Relaxed structures: Fm-3m Au(111) on R-3m Sr3V2O8(0001)

4 cells of Au(111) on 1 of Sr3V2O8(0001), with [01-1] along [1-210]; the film is strained by −4.1% and −4.1% in the plane and +5.4% along its normal. The learned potential PET-MAD placed the film on the substrate, for up to three pairs of terminations. DFT then relaxed up to 6 Å on each side of the interface, with the rest of the substrate held and the rest of the film rigid, and the same atoms of each slab alone.

The interface (Au20O24Sr9V6), relaxed in r2SCAN+rVV10:
59
Lattice="5.5787 0 0 -2.7894 4.8313 0 0 0 44.8" pbc="T T F"
Sr 5.482 0.011 6.667
O 2.416 0.122 6.909
O 4.235 2.178 7.096
O 1.511 2.726 7.296
V 2.739 1.606 7.68
O -2.598 4.674 8.947
Sr -0.165 3.414 9.085
O 2.885 1.289 9.353
V 5.573 0.002 10.625
O -0.07 1.635 11.12
O 1.397 3.991 11.157
O -1.423 4.078 11.292
Sr 2.789 1.61 11.765
Sr 0 3.221 13.185
O 1.395 0.806 13.783
O 4.183 0.806 13.783
O 2.789 3.22 13.783
V 0 0 14.368
O 0 3.221 15.595
Sr 2.789 1.61 15.831
O 0 0 16.067
V 0 3.221 17.294
O 2.789 0.001 17.878
O 1.395 2.415 17.878
O 4.183 2.415 17.878
Sr 0 0 18.476
Sr 2.789 1.61 19.897
O 1.313 4.07 20.359
O 0.078 1.597 20.514
O -1.473 3.944 20.534
V -0.005 3.224 21.03
O 3.135 1.568 22.346
Sr 2.529 4.774 22.57
O 0.238 3.35 22.704
V 2.74 1.58 24.015
O 1.161 1.033 24.35
O 2.918 3.17 24.601
O 3.877 0.601 24.842
Sr -0.089 3.141 24.99
Au 3.716 0.935 27.736
Au 0.922 0.943 27.81
Au 2.322 3.356 27.788
Au -0.478 3.36 28.058
Au -0.517 1.783 30.448
Au 2.277 1.795 30.372
Au -1.916 4.214 30.435
Au 0.889 4.218 30.438
Au 2.276 0.2 32.916
Au 5.065 0.2 32.916
Au 0.881 2.615 32.916
Au 3.67 2.615 32.916
Au 0.886 1.002 35.432
Au 3.675 1.002 35.432
Au -0.509 3.418 35.432
Au 2.281 3.418 35.432
Au -0.509 1.809 38.01
Au 2.28 1.809 38.01
Au -1.904 4.225 38.01
Au 0.886 4.225 38.01

The strained slab of Fm-3m Au(111) alone (Au20), relaxed in r2SCAN+rVV10:
20
Lattice="5.5787 0 0 -2.7894 4.8313 0 0 0 24" pbc="T T F"
Au 0.886 1.015 6.905
Au 3.675 1.015 6.905
Au -0.509 3.43 6.905
Au 2.28 3.43 6.905
Au -0.51 1.822 9.484
Au 2.279 1.822 9.484
Au -1.905 4.237 9.484
Au 0.885 4.237 9.484
Au 2.28 0.213 12.001
Au 5.069 0.213 12.001
Au 0.885 2.629 12.001
Au 3.675 2.629 12.001
Au 0.891 1.016 14.516
Au 3.68 1.016 14.516
Au -0.504 3.431 14.516
Au 2.285 3.431 14.516
Au -0.504 1.823 17.095
Au 2.285 1.823 17.095
Au -1.899 4.238 17.095
Au 0.891 4.238 17.095
